Relaxed structures from a DFT study of an adatom of Au on free-standing monolayer antimonene (buckled honeycomb)

They can include metastable forms and reference structures, such as a clean host or a free molecule. Learned potentials proposed many of the starting structures, and made any amorphous part.

A slab (AuSb72, charge +2, net moment 1 μB), relaxed in r2SCAN+rVV10:
73
Lattice="24.4254 0 0 -12.2127 21.153 0 0 0 18" pbc="T T F"
Sb -12.2 21.151 7.282
Sb -2.069 3.75 8.036
Sb -10.003 17.484 8.043
Sb 7.932 21.071 8.039
Sb 2.077 3.738 8.065
Sb 10.011 17.485 8.057
Sb -7.932 21.078 8.053
Sb 18.267 3.555 8.332
Sb 6.154 3.552 8.383
Sb 12.213 14.045 8.365
Sb -5.993 17.566 8.412
Sb 14.223 3.523 8.543
Sb -4.075 7.115 8.466
Sb 4.091 7.108 8.546
Sb 16.272 7.07 8.529
Sb 0.014 7.167 8.456
Sb 14.255 10.561 8.545
Sb -8.087 14.055 8.463
Sb 8.101 14.058 8.543
Sb 6.013 17.562 8.47
Sb -4.003 21.132 8.487
Sb 4.014 21.127 8.489
Sb 10.192 3.524 8.567
Sb 8.146 7.067 8.6
Sb 12.205 7.052 8.592
Sb -6.084 10.583 8.591
Sb -2.016 10.607 8.649
Sb 10.162 10.561 8.592
Sb -4.022 14.08 8.627
Sb -1.989 17.604 8.642
Sb 0.007 21.133 8.621
Sb 2.053 10.604 8.7
Sb 6.101 10.58 8.692
Sb 0.022 14.095 8.728
Sb 4.058 14.079 8.707
Sb 2.021 17.603 8.672
Sb 22.503 1.11 9.124
Sb 12.212 18.944 9.146
Sb 1.909 1.102 9.159
Sb -0.012 4.64 9.803
Sb -8.182 18.822 9.784
Sb 8.195 18.843 9.806
Sb 6.032 1.157 9.947
Sb 18.387 1.179 9.924
Sb 20.383 4.646 9.915
Sb 14.227 15.341 9.928
Sb 4.016 4.626 9.973
Sb 10.218 15.358 9.963
Sb 16.313 4.685 10.107
Sb 12.217 11.804 10.144
Sb -6.136 15.296 10.144
Sb 10.147 1.181 10.209
Sb 14.269 1.191 10.201
Sb 8.093 4.669 10.162
Sb 12.206 4.699 10.219
Sb -2.048 8.188 10.172
Sb 2.018 8.182 10.222
Sb 10.173 8.227 10.249
Sb 14.247 8.232 10.205
Sb 18.315 8.202 10.175
Sb 16.263 11.77 10.18
Sb 6.14 15.311 10.23
Sb -4.107 18.812 10.159
Sb 4.102 18.832 10.196
Sb 6.096 8.192 10.271
Sb -4.091 11.747 10.276
Sb -0.014 11.738 10.348
Sb 8.168 11.774 10.267
Sb -2.057 15.284 10.317
Sb -0.007 18.817 10.303
Sb 4.074 11.748 10.365
Sb 2.04 15.291 10.36
Au 24.392 0.005 10.718

A slab (AuSb72, charge +2, net moment 1 μB), relaxed in r2SCAN+rVV10:
73
Lattice="24.4254 0 0 -12.2127 21.153 0 0 0 18" pbc="T T F"
Sb 10.685 17.313 7.357
Sb -0.021 0.094 8.106
Sb -9.989 17.608 8.115
Sb 12.302 13.942 8.195
Sb 8.026 14.17 8.231
Sb -8.085 14.022 8.341
Sb -8.118 21.144 8.265
Sb 20.358 0.213 8.439
Sb 2.055 3.584 8.391
Sb 6.119 3.563 8.384
Sb 8.143 7.086 8.431
Sb 6.101 10.632 8.443
Sb 10.196 10.602 8.364
Sb -6.084 17.599 8.352
Sb -2.1 17.606 8.414
Sb 1.861 17.573 8.4
Au 8.813 18.732 8.425
Sb -4.096 21.146 8.395
Sb 12.152 0.014 8.468
Sb 10.179 3.544 8.458
Sb -2.008 3.64 8.549
Sb 4.085 7.105 8.473
Sb 12.216 7.062 8.488
Sb 14.308 10.486 8.451
Sb 2.059 10.632 8.527
Sb -4.075 14.042 8.454
Sb -0.035 14.045 8.483
Sb 4.089 14.21 8.522
Sb 14.253 3.564 8.587
Sb 16.372 6.946 8.627
Sb 0.044 7.106 8.554
Sb -2.045 10.523 8.553
Sb 18.341 10.498 8.551
Sb 3.942 21.135 8.561
Sb 18.365 3.498 8.739
Sb 20.342 7.001 8.658
Sb 6.024 17.812 8.688
Sb 12.141 18.708 9.43
Sb 10.248 15.448 9.516
Sb 14.245 15.307 9.816
Sb 2.006 1.125 9.864
Sb -8.134 18.818 9.931
Sb 6.056 1.189 9.981
Sb 22.528 1.181 10.006
Sb 12.247 11.733 10.017
Sb 8.191 11.883 9.967
Sb -6.128 15.276 10.022
Sb -4.116 18.811 10.046
Sb 10.103 1.188 10.08
Sb 0.104 4.73 10.142
Sb 4.103 4.714 10.051
Sb 8.129 4.732 10.06
Sb 6.143 8.285 10.089
Sb 10.163 8.297 10.065
Sb 4.123 11.835 10.129
Sb 16.283 11.755 10.092
Sb -2.066 15.28 10.082
Sb 1.962 15.29 10.116
Sb 6.204 15.328 10.137
Sb -0.102 18.803 10.076
Sb 14.128 1.193 10.176
Sb 12.161 4.736 10.153
Sb -2 8.207 10.228
Sb 14.259 8.18 10.154
Sb 2.105 8.286 10.163
Sb -4.069 11.747 10.164
Sb -0.008 11.741 10.169
Sb 3.741 18.781 10.156
Sb 16.273 4.62 10.332
Sb 20.415 4.662 10.334
Sb 18.33 8.212 10.285
Sb 18.177 0.916 10.35
Sb 7.428 19.456 10.643

A slab (AuSb72, charge +2, net moment 1 μB), relaxed in r2SCAN+rVV10:
73
Lattice="24.4254 0 0 -12.2127 21.153 0 0 0 18" pbc="T T F"
Sb -1.892 3.607 7.447
Sb 18.169 3.613 7.435
Sb 8.143 20.98 7.44
Sb 3.862 21.033 7.941
Sb 2.111 3.504 8
Sb 14.159 3.509 7.982
Sb 0.018 7.124 8.027
Sb 16.252 7.131 8.015
Sb -4.076 7.282 7.97
Sb 6.049 17.57 8.028
Sb 10.23 17.569 8.033
Sb -12.012 21.031 7.958
Sb 12.182 7.071 8.146
Sb 6.123 3.508 8.206
Sb 10.148 3.509 8.2
Sb 4.086 7.067 8.153
Sb 8.135 7.053 8.205
Sb 6.097 10.586 8.234
Sb 10.175 10.588 8.234
Sb 8.138 14.085 8.184
Sb 1.978 17.585 8.247
Sb -8.088 21.11 8.223
Sb -0.061 21.112 8.212
Sb -6.113 10.632 8.273
Sb -2.037 10.631 8.275
Sb 2.028 10.599 8.264
Sb 14.245 10.603 8.261
Sb 4.046 14.091 8.266
Sb 12.232 14.091 8.268
Sb -10.124 17.584 8.255
Sb -4.074 21.123 8.301
Sb -8.13 14.1 8.36
Sb -4.074 14.105 8.395
Sb -0.017 14.099 8.358
Sb -6.093 17.602 8.37
Sb -2.055 17.602 8.367
Sb 18.402 1.232 8.979
Sb 22.29 1.231 8.997
Sb 20.345 4.594 8.997
Sb -0.101 4.64 9.437
Sb 16.363 4.643 9.42
Sb 8.134 18.933 9.446
Sb 2.014 1.213 9.709
Sb 14.255 1.218 9.692
Sb 12.24 4.708 9.747
Sb -2.028 8.181 9.745
Sb 18.289 8.181 9.738
Sb 4.097 18.823 9.723
Sb 12.172 18.818 9.733
Sb 4.024 4.705 9.758
Sb 8.132 4.717 9.848
Sb 2.01 8.184 9.792
Sb 6.087 8.226 9.841
Sb 10.172 8.227 9.839
Sb 14.252 8.185 9.782
Sb 6.122 15.332 9.804
Sb 10.144 15.33 9.806
Sb 6.091 1.2 9.889
Sb 10.178 1.202 9.883
Sb 4.074 11.753 9.906
Sb 8.13 11.777 9.864
Sb 12.189 11.752 9.906
Sb 2.046 15.291 9.945
Sb 14.221 15.288 9.948
Sb -8.165 18.826 9.935
Sb 0.009 18.829 9.928
Sb -4.081 11.724 9.973
Sb 0.001 11.734 9.955
Sb 16.263 11.733 9.953
Sb -6.122 15.28 10.031
Sb -2.036 15.281 10.03
Sb -4.078 18.825 9.998
Au 20.337 2.343 10.565

A slab (AuSb72, charge +1), relaxed in r2SCAN+rVV10:
73
Lattice="24.4254 0 0 -12.2127 21.153 0 0 0 18" pbc="T T F"
Sb 18.161 3.618 7.442
Sb -1.882 3.612 7.455
Sb 8.145 20.973 7.459
Sb -4.073 7.308 7.996
Sb -12.003 21.032 8.013
Sb 3.848 21.028 8.011
Sb 2.119 3.505 8.081
Sb 14.153 3.504 8.067
Sb 0.021 7.141 8.075
Sb 16.255 7.144 8.062
Sb 6.038 17.565 8.088
Sb 10.237 17.564 8.087
Sb 4.088 7.067 8.245
Sb 12.184 7.068 8.234
Sb 8.136 7.045 8.315
Sb 6.092 10.586 8.322
Sb 10.179 10.586 8.318
Sb 8.136 14.081 8.253
Sb 6.126 3.498 8.361
Sb 10.146 3.498 8.356
Sb 2.017 10.618 8.364
Sb 14.255 10.618 8.354
Sb -6.107 10.664 8.384
Sb -2.043 10.663 8.39
Sb 4.027 14.099 8.37
Sb 12.245 14.098 8.365
Sb -10.111 17.594 8.396
Sb 1.959 17.594 8.402
Sb -8.079 21.112 8.395
Sb -0.073 21.111 8.394
Sb -8.119 14.124 8.526
Sb -0.033 14.124 8.535
Sb -4.076 21.122 8.53
Sb -4.075 14.134 8.602
Sb -6.087 17.617 8.603
Sb -2.064 17.617 8.607
Sb 18.406 1.231 8.981
Sb 22.293 1.232 9.002
Sb 20.349 4.603 8.979
Sb 16.385 4.644 9.446
Sb -0.113 4.642 9.461
Sb 8.138 18.93 9.47
Sb 1.984 1.22 9.795
Sb 14.289 1.224 9.789
Sb 12.266 4.71 9.844
Sb -2.029 8.168 9.785
Sb 14.269 8.177 9.841
Sb 18.301 8.168 9.778
Sb 4.126 18.828 9.8
Sb 12.15 18.827 9.797
Sb 4.01 4.71 9.855
Sb 2.006 8.177 9.853
Sb 6.091 8.222 9.925
Sb 10.185 8.222 9.92
Sb 8.137 11.766 9.929
Sb 6.134 15.327 9.864
Sb 10.141 15.325 9.862
Sb 8.138 4.723 9.98
Sb 4.082 11.744 9.989
Sb 12.192 11.742 9.982
Sb 6.078 1.211 10.071
Sb 10.196 1.212 10.069
Sb -4.077 11.703 10.105
Sb 0.01 11.718 10.072
Sb 16.263 11.717 10.063
Sb 2.07 15.285 10.08
Sb 14.204 15.284 10.072
Sb -8.19 18.831 10.112
Sb 0.037 18.833 10.116
Sb -6.131 15.269 10.23
Sb -2.024 15.269 10.235
Sb -4.077 18.828 10.234
Au 20.331 2.366 10.558

A slab (AuSb72, charge +1), relaxed in r2SCAN+rVV10:
73
Lattice="24.4254 0 0 -12.2127 21.153 0 0 0 18" pbc="T T F"
Sb -0.003 0.006 7.291
Sb -2.074 3.75 8.077
Sb 2.071 3.751 8.07
Sb -10.001 17.485 8.061
Sb 9.998 17.484 8.063
Sb -7.929 21.074 8.062
Sb 7.928 21.075 8.07
Sb 6.155 3.555 8.381
Sb 18.27 3.554 8.391
Sb 12.212 14.047 8.377
Sb -0.001 7.176 8.521
Sb -8.082 14.062 8.549
Sb 8.081 14.063 8.549
Sb -5.998 17.565 8.511
Sb 5.996 17.566 8.514
Sb -4.006 21.122 8.549
Sb 10.196 3.517 8.592
Sb 14.229 3.517 8.596
Sb -4.076 7.122 8.56
Sb 4.074 7.123 8.554
Sb 8.143 7.073 8.591
Sb 12.213 7.052 8.61
Sb 16.283 7.072 8.597
Sb 10.159 10.566 8.589
Sb 14.266 10.565 8.591
Sb 4.006 21.122 8.555
Sb -6.08 10.591 8.707
Sb 6.079 10.592 8.704
Sb 0 21.123 8.705
Sb -2.028 10.617 8.783
Sb 2.027 10.618 8.781
Sb -4.031 14.088 8.778
Sb 4.03 14.088 8.778
Sb -2.003 17.6 8.778
Sb 2.002 17.6 8.779
Sb -0.001 14.102 8.871
Sb 1.92 1.108 9.142
Sb 22.506 1.107 9.149
Sb 12.212 18.936 9.135
Sb 0.001 4.629 9.826
Sb -8.204 18.84 9.813
Sb 8.202 18.838 9.818
Sb 6.026 1.172 9.954
Sb 18.399 1.171 9.963
Sb 4.029 4.632 9.959
Sb 20.396 4.632 9.967
Sb 10.215 15.35 9.953
Sb 14.21 15.35 9.952
Sb 8.101 4.678 10.149
Sb 12.212 11.801 10.146
Sb 12.211 4.703 10.235
Sb 16.322 4.678 10.157
Sb 10.178 8.228 10.232
Sb 14.246 8.228 10.235
Sb 10.146 1.195 10.254
Sb 14.277 1.194 10.257
Sb -2.035 8.172 10.262
Sb 2.036 8.172 10.259
Sb 6.108 8.191 10.254
Sb 18.317 8.192 10.26
Sb 8.173 11.769 10.251
Sb 16.251 11.77 10.253
Sb -6.155 15.306 10.252
Sb 6.154 15.306 10.253
Sb -4.12 18.83 10.252
Sb 4.118 18.829 10.256
Sb -4.093 11.741 10.406
Sb 4.092 11.74 10.405
Sb -0.001 18.827 10.405
Sb 0 11.728 10.462
Sb -2.058 15.29 10.459
Sb 2.056 15.29 10.46
Au -12.208 21.146 10.709

A slab (AuSb72, charge +1), relaxed in r2SCAN+rVV10:
73
Lattice="24.4254 0 0 -12.2127 21.153 0 0 0 18" pbc="T T F"
Sb 20.332 0.593 7.34
Sb -12.141 21.104 8.077
Sb -1.93 3.719 8.159
Sb 18.233 3.675 8.198
Sb 4.042 21.001 8.312
Sb 4.137 0.005 8.426
Sb 14.264 3.53 8.423
Sb 2.049 3.579 8.353
Sb -4.092 7.138 8.4
Sb 10.358 17.496 8.421
Au 8.437 19.403 8.375
Sb 6.144 3.542 8.5
Sb 10.197 3.523 8.538
Sb 0.02 7.107 8.495
Sb 16.238 7.153 8.48
Sb -10.046 17.588 8.523
Sb 4.057 7.061 8.581
Sb 8.146 7.068 8.609
Sb 12.208 7.063 8.57
Sb -2.062 10.606 8.583
Sb 2.012 10.552 8.629
Sb 18.279 10.633 8.602
Sb -4.101 14.12 8.642
Sb -6.017 17.638 8.598
Sb -4.021 21.15 8.568
Sb 0.031 21.124 8.562
Sb 6.082 10.548 8.696
Sb 10.188 10.585 8.722
Sb 14.192 10.709 8.679
Sb 3.947 14 8.673
Sb -0.045 14.108 8.674
Sb 16.244 14.111 8.681
Sb -1.962 17.621 8.652
Sb 2.14 17.58 8.71
Sb 8.021 14.021 8.752
Sb 12.18 14.157 8.793
Sb 6.213 17.453 8.844
Sb 22.259 1.158 9.396
Sb 18.499 1.134 9.503
Sb 20.363 4.659 9.832
Sb 1.95 1.158 9.875
Sb 12.287 18.912 9.947
Sb 14.374 1.167 10.043
Sb -0.003 4.689 10.009
Sb 16.295 4.731 10.022
Sb 6.105 1.194 10.123
Sb 4.043 4.639 10.102
Sb 12.269 4.662 10.135
Sb -2.071 8.195 10.117
Sb 18.312 8.213 10.122
Sb -8.08 18.872 10.141
Sb 10.222 1.189 10.188
Sb 8.157 4.679 10.177
Sb 2.003 8.187 10.222
Sb 14.224 8.256 10.193
Sb -4.094 11.752 10.24
Sb -4.008 18.834 10.239
Sb 6.084 8.159 10.263
Sb 10.193 8.174 10.266
Sb -0.036 11.724 10.252
Sb 4.01 11.672 10.314
Sb 16.275 11.768 10.311
Sb 1.98 15.233 10.339
Sb -6.126 15.319 10.265
Sb -2.08 15.284 10.294
Sb 14.245 15.362 10.326
Sb 0.075 18.825 10.263
Sb 4.162 18.894 10.27
Sb 8.115 11.664 10.364
Sb 12.155 11.796 10.405
Sb 5.934 15.054 10.394
Sb 9.91 15.336 10.434
Sb 8.414 17.942 10.66

A slab (AuSb72, charge +1, net moment 2 μB), relaxed in r2SCAN+rVV10:
73
Lattice="24.4254 0 0 -12.2127 21.153 0 0 0 18" pbc="T T F"
Sb 10.661 17.363 7.359
Sb -0.041 0.086 8.165
Sb 12.32 13.953 8.16
Sb 8.054 14.11 8.152
Sb -9.984 17.626 8.171
Sb 10.222 10.563 8.346
Au 8.592 18.547 8.341
Sb 2.024 3.546 8.421
Sb 6.088 10.588 8.41
Sb -8.038 14.054 8.431
Sb -8.1 21.133 8.367
Sb 6.12 3.528 8.461
Sb 8.152 7.048 8.452
Sb 4.063 7.062 8.47
Sb 14.306 10.529 8.506
Sb -6.028 17.616 8.525
Sb 5.974 17.63 8.548
Sb 20.294 0.125 8.555
Sb 10.192 3.523 8.593
Sb 22.35 3.553 8.566
Sb -0.012 7.069 8.574
Sb 12.239 7.052 8.573
Sb -6.058 10.552 8.641
Sb 2.02 10.59 8.573
Sb 4.032 14.134 8.561
Sb -4.053 21.14 8.592
Sb 12.192 0.001 8.713
Sb 16.227 0.042 8.694
Sb 14.243 3.553 8.705
Sb 18.279 3.614 8.686
Sb 16.305 7.048 8.679
Sb -4.063 7.05 8.69
Sb -2.019 10.577 8.672
Sb -4.016 14.088 8.651
Sb 0.011 14.109 8.699
Sb -2.015 17.624 8.697
Sb 1.945 17.631 8.691
Sb 10.249 15.419 9.45
Sb 12.133 18.682 9.459
Sb 14.232 15.293 9.831
Sb 1.995 1.1 9.918
Sb 8.196 11.837 9.901
Sb 12.221 11.768 10.003
Sb -8.146 18.799 10.022
Sb 22.505 1.109 10.067
Sb 6.051 1.181 10.1
Sb 0.041 4.669 10.14
Sb 4.071 4.686 10.072
Sb 8.112 4.728 10.129
Sb 6.128 8.247 10.064
Sb 10.153 8.286 10.081
Sb 4.128 11.743 10.135
Sb 6.23 15.221 10.057
Sb 2.078 8.21 10.166
Sb 14.237 8.253 10.234
Sb 16.283 11.773 10.159
Sb -6.119 15.276 10.17
Sb 10.129 1.206 10.273
Sb 14.211 1.207 10.343
Sb 18.291 1.194 10.306
Sb 12.17 4.743 10.262
Sb 20.381 4.68 10.302
Sb -1.989 8.212 10.286
Sb 18.334 8.228 10.315
Sb -4.052 11.747 10.297
Sb 0.044 11.729 10.289
Sb -2.021 15.273 10.33
Sb 2.078 15.277 10.305
Sb -4.091 18.811 10.255
Sb 4.054 18.832 10.306
Sb 16.266 4.728 10.356
Sb -0.02 18.817 10.367
Sb 7.383 19.246 10.641

A slab (AuSb72, net moment 1 μB), relaxed in r2SCAN+rVV10:
73
Lattice="24.4254 0 0 -12.2127 21.153 0 0 0 18" pbc="T T F"
Sb 10.673 17.337 7.329
Sb -0.045 0.111 8.195
Sb 12.308 13.925 8.18
Sb 8.021 14.084 8.207
Sb -9.978 17.63 8.174
Au 8.592 18.545 8.251
Sb -8.086 21.149 8.45
Sb 2.026 3.56 8.546
Sb 10.207 10.529 8.46
Sb -8.055 14.05 8.485
Sb 6.122 3.534 8.635
Sb 8.142 7.034 8.639
Sb 4.057 7.059 8.648
Sb 14.293 10.502 8.611
Sb 6.072 10.567 8.555
Sb -6.021 17.624 8.605
Sb 20.275 0.11 8.685
Sb 22.344 3.566 8.674
Sb -0.017 7.073 8.716
Sb 2.009 10.581 8.72
Sb 4.015 14.122 8.684
Sb 5.972 17.642 8.696
Sb 10.19 3.518 8.797
Sb 12.232 7.029 8.756
Sb 16.287 7.03 8.841
Sb 20.347 7.046 8.826
Sb -6.073 10.545 8.752
Sb -2.032 10.574 8.801
Sb -4.027 14.087 8.751
Sb 0 14.109 8.829
Sb -2.017 17.634 8.839
Sb -4.042 21.146 8.751
Sb 12.201 0 8.909
Sb 16.24 0.023 8.884
Sb 14.241 3.536 8.91
Sb 18.258 3.586 8.859
Sb 1.95 17.647 8.861
Sb 10.233 15.425 9.423
Sb 12.112 18.68 9.416
Sb 14.192 15.31 9.833
Sb 1.975 1.086 9.977
Sb 8.188 11.847 9.988
Sb 22.513 1.111 10.127
Sb 12.207 11.789 10.062
Sb 6.223 15.203 10.139
Sb -8.179 18.789 10.055
Sb 6.029 1.168 10.229
Sb 4.05 4.678 10.228
Sb 6.114 8.253 10.233
Sb 10.144 8.295 10.237
Sb 16.256 11.793 10.232
Sb -6.157 15.281 10.23
Sb 0.023 4.67 10.254
Sb 8.098 4.724 10.316
Sb 2.052 8.215 10.316
Sb 4.108 11.746 10.263
Sb 20.378 4.681 10.425
Sb -2.011 8.216 10.41
Sb 18.318 8.243 10.44
Sb 14.228 8.27 10.378
Sb 0.019 11.734 10.413
Sb -4.08 11.756 10.398
Sb -2.052 15.269 10.44
Sb 2.061 15.266 10.43
Sb -4.122 18.797 10.373
Sb 10.12 1.195 10.455
Sb 14.224 1.189 10.536
Sb 18.306 1.195 10.462
Sb 12.166 4.738 10.458
Sb 16.263 4.736 10.53
Sb -0.044 18.802 10.529
Sb 4.039 18.802 10.465
Sb 7.553 19.147 10.671

A slab (AuSb72, net moment 1 μB), relaxed in r2SCAN+rVV10:
73
Lattice="24.4254 0 0 -12.2127 21.153 0 0 0 18" pbc="T T F"
Sb -0.001 0 7.3
Sb -2.037 3.639 7.653
Sb 2.034 3.637 7.654
Sb -10.082 17.572 7.654
Sb 10.081 17.572 7.654
Sb -8.046 21.098 7.653
Sb 8.043 21.098 7.652
Sb 6.122 3.536 7.801
Sb 18.301 3.536 7.801
Sb 12.212 14.083 7.801
Sb 10.186 3.523 7.899
Sb 14.237 3.524 7.899
Sb -4.076 7.08 7.876
Sb -0.001 7.109 7.862
Sb 4.074 7.08 7.875
Sb 8.143 7.061 7.899
Sb 12.212 7.051 7.91
Sb 16.28 7.061 7.9
Sb -6.099 10.582 7.936
Sb 6.097 10.582 7.934
Sb 10.169 10.57 7.899
Sb 14.254 10.57 7.9
Sb -8.12 14.085 7.875
Sb 8.118 14.085 7.874
Sb -6.057 17.599 7.861
Sb 6.055 17.599 7.86
Sb -4.045 21.143 7.875
Sb -0.001 21.144 7.934
Sb 4.043 21.143 7.874
Sb -2.037 10.593 7.957
Sb 2.034 10.593 7.957
Sb -4.058 14.094 7.957
Sb -0.001 14.102 7.987
Sb 4.056 14.094 7.956
Sb -2.023 17.62 7.956
Sb 2.02 17.62 7.956
Sb 1.958 1.131 9.079
Sb 22.464 1.132 9.077
Sb 12.212 18.892 9.08
Sb 6.062 1.17 9.398
Sb 18.36 1.17 9.397
Sb -0.001 4.679 9.354
Sb 4.044 4.667 9.398
Sb 20.379 4.667 9.398
Sb 10.193 15.317 9.398
Sb 14.23 15.317 9.398
Sb -8.161 18.814 9.353
Sb 8.159 18.814 9.352
Sb 10.167 1.181 9.53
Sb 14.256 1.181 9.53
Sb 8.119 4.688 9.487
Sb 12.212 4.701 9.53
Sb 16.304 4.688 9.487
Sb -2.04 8.211 9.527
Sb 2.038 8.211 9.527
Sb 6.106 8.216 9.53
Sb 10.176 8.226 9.529
Sb 14.246 8.226 9.53
Sb 18.317 8.216 9.531
Sb 8.15 11.757 9.53
Sb 12.211 11.777 9.487
Sb 16.273 11.757 9.531
Sb -6.123 15.283 9.526
Sb 6.12 15.283 9.525
Sb -4.084 18.814 9.526
Sb 4.082 18.814 9.525
Sb -4.078 11.749 9.581
Sb -0.001 11.744 9.595
Sb 4.076 11.749 9.58
Sb -2.044 15.282 9.594
Sb 2.042 15.282 9.594
Sb -0.001 18.81 9.58
Au -0.004 0.003 10.7

A slab (AuSb72, net moment 1 μB), relaxed in r2SCAN+rVV10:
73
Lattice="24.4254 0 0 -12.2127 21.153 0 0 0 18" pbc="T T F"
Sb 10.76 17.376 7.364
Sb 8.08 14.058 8.086
Sb 12.366 13.912 8.206
Sb -9.966 17.647 8.33
Au 8.511 18.257 8.275
Sb -0.049 0.119 8.384
Sb 5.901 17.582 8.445
Sb 6.085 10.536 8.505
Sb 10.241 10.508 8.458
Sb -8.027 14.068 8.596
Sb 3.976 14.063 8.575
Sb -8.088 21.141 8.634
Sb 2.03 3.535 8.695
Sb 4.062 7.029 8.703
Sb 8.158 7.007 8.682
Sb 1.997 10.537 8.721
Sb 14.315 10.506 8.673
Sb 6.126 3.512 8.76
Sb 22.334 3.512 8.816
Sb -0.024 7.031 8.797
Sb 12.253 7.023 8.819
Sb -6.055 10.562 8.825
Sb -6.005 17.629 8.764
Sb 20.235 0.044 8.864
Sb 16.282 0.094 8.916
Sb 10.202 3.507 8.896
Sb 18.282 3.654 8.894
Sb -4.05 7.065 8.893
Sb 16.286 7.057 8.893
Sb -2.016 10.585 8.857
Sb -4.01 14.103 8.859
Sb 0.007 14.129 8.864
Sb 1.987 17.678 8.904
Sb -4.036 21.144 8.895
Sb 14.252 3.532 8.981
Sb -1.982 17.638 8.96
Sb -0.005 21.15 9.004
Sb 10.249 15.4 9.386
Sb 12.095 18.668 9.551
Sb 8.192 11.857 9.918
Sb 6.211 15.186 9.943
Sb 14.191 15.29 9.932
Sb 12.207 11.785 10.091
Sb 1.978 1.085 10.165
Sb 6.129 8.266 10.242
Sb 4.122 11.727 10.205
Sb -8.164 18.777 10.232
Sb 22.476 1.072 10.31
Sb 4.064 4.689 10.342
Sb 10.15 8.3 10.268
Sb 16.268 11.79 10.314
Sb 6.045 1.169 10.389
Sb 0.011 4.653 10.379
Sb 8.114 4.733 10.407
Sb 2.058 8.201 10.361
Sb 14.236 8.282 10.445
Sb 0.058 11.743 10.436
Sb -6.133 15.272 10.366
Sb 2.13 15.26 10.406
Sb 4.248 18.833 10.431
Sb 18.291 1.322 10.521
Sb 12.186 4.742 10.536
Sb 20.376 4.718 10.512
Sb -1.991 8.237 10.48
Sb 18.329 8.249 10.495
Sb -4.054 11.753 10.478
Sb -2.009 15.261 10.539
Sb -4.082 18.795 10.516
Sb 10.146 1.198 10.572
Sb 14.252 1.18 10.606
Sb 16.276 4.764 10.575
Sb 0.023 18.8 10.628
Sb 7.463 18.996 10.636

A slab (AuSb72, net moment 1 μB), relaxed in r2SCAN+rVV10:
73
Lattice="24.4254 0 0 -12.2127 21.153 0 0 0 18" pbc="T T F"
Sb -1.99 3.558 7.443
Sb 18.264 3.558 7.442
Sb 8.137 21.098 7.443
Sb -4.076 7.199 7.511
Sb -12.092 21.084 7.513
Sb 3.94 21.084 7.511
Sb 4.09 0.008 7.641
Sb 12.183 0.008 7.639
Sb 2.053 3.531 7.618
Sb 14.22 3.532 7.617
Sb 0.008 7.072 7.617
Sb 16.265 7.073 7.616
Sb -2.025 10.599 7.638
Sb 18.298 10.599 7.639
Sb -4.076 14.108 7.645
Sb -6.109 17.63 7.646
Sb -2.043 17.63 7.645
Sb 2.021 17.608 7.638
Sb 6.092 17.61 7.616
Sb 10.181 17.61 7.617
Sb 14.252 17.608 7.64
Sb 8.136 0.009 7.662
Sb 6.11 3.531 7.693
Sb 10.164 3.531 7.692
Sb 4.075 7.059 7.694
Sb 8.137 7.058 7.719
Sb 12.199 7.06 7.694
Sb 2.037 10.586 7.69
Sb 6.105 10.578 7.718
Sb 10.169 10.578 7.719
Sb 14.237 10.586 7.691
Sb 0 14.103 7.659
Sb 4.064 14.097 7.69
Sb 8.137 14.095 7.693
Sb 12.21 14.097 7.691
Sb 16.273 14.103 7.661
Sb 18.339 1.193 9.028
Sb 22.359 1.193 9.03
Sb 20.349 4.675 9.028
Sb 2.025 1.169 9.221
Sb 14.248 1.169 9.22
Sb -0.035 4.687 9.186
Sb 16.308 4.687 9.185
Sb -2.052 8.23 9.219
Sb 18.325 8.23 9.219
Sb 4.06 18.815 9.219
Sb 8.137 18.84 9.185
Sb 12.213 18.816 9.22
Sb 6.109 1.169 9.294
Sb 10.165 1.169 9.294
Sb 4.051 4.694 9.293
Sb 8.137 4.7 9.327
Sb 12.223 4.694 9.292
Sb 2.014 8.222 9.291
Sb 6.096 8.227 9.337
Sb 10.177 8.227 9.338
Sb 14.259 8.222 9.292
Sb -4.076 11.752 9.255
Sb -0.01 11.767 9.291
Sb 4.062 11.758 9.325
Sb 8.137 11.761 9.337
Sb 12.212 11.757 9.326
Sb 16.284 11.767 9.293
Sb -6.109 15.282 9.268
Sb -2.043 15.282 9.267
Sb 2.018 15.279 9.291
Sb 6.1 15.298 9.29
Sb 10.173 15.298 9.291
Sb 14.255 15.279 9.293
Sb -8.15 18.808 9.257
Sb -4.076 18.803 9.269
Sb -0.002 18.808 9.256
Au 20.348 2.354 10.558
